Trigonal RbCuCl2 from first principles

RbCuCl2 was built from RbAgBr2 (P-3m1; itself a randomly generated crystal) by replacing Br by Cl, then replacing Ag by Cu.

Method
We optimised the atoms and lattice with plane-wave PBE in VASP, keeping the symmetry. We then ran all-electron PBEsol (FLEUR) on the result. For comparison we relaxed it with the machine-learned potential PET-OMat-S.

Computing times, on virtual CPUs of a shared server
Method | k-points | One run
PBE (VASP) | 8×8×4 | not given
PBEsol (FLEUR) | 8×8×4 | 1.8 min on 1 CPU
PET-OMat-S | n/a | under 1 s on 1 CPU
One run is the wall time to compute the 4-atom cell from scratch, at fixed geometry with those k-points, plus any analysis of its bands, orbitals and charges, which differs between methods.

A machine-learned potential finds that this structure, once disturbed, distorts and gains at least 205 meV per atom.

Properties
Property | PBE | PET-OMat-S | PBEsol
Band gap (eV) | 1.23 | n/a | 1.13
Formation energy (eV/atom) | −0.982 | −1.101 | n/a
Volume per atom (Å³) | 24.91 | 24.64 | n/a
Harmonic-mean electron mass (m_e) | 0.353 | n/a | n/a
Highest TO phonon at Γ (cm⁻¹) | 194 | 202 | n/a

In PBE the gap is nearly direct; the valence edge is mainly Cu d.

Stability
At 0 K, PBE finds it unstable, with imaginary vibration at the zone centre (down to 69i cm⁻¹).

Structure
The crystal is trigonal, P-3m1 (No. 164), with a = 4.014 Å, c = 7.141 Å. Its sites are Cl 2d (2/3, 1/3, 0.316); Rb 1a (0, 0, 0); Cu 1b (0, 0, 1/2).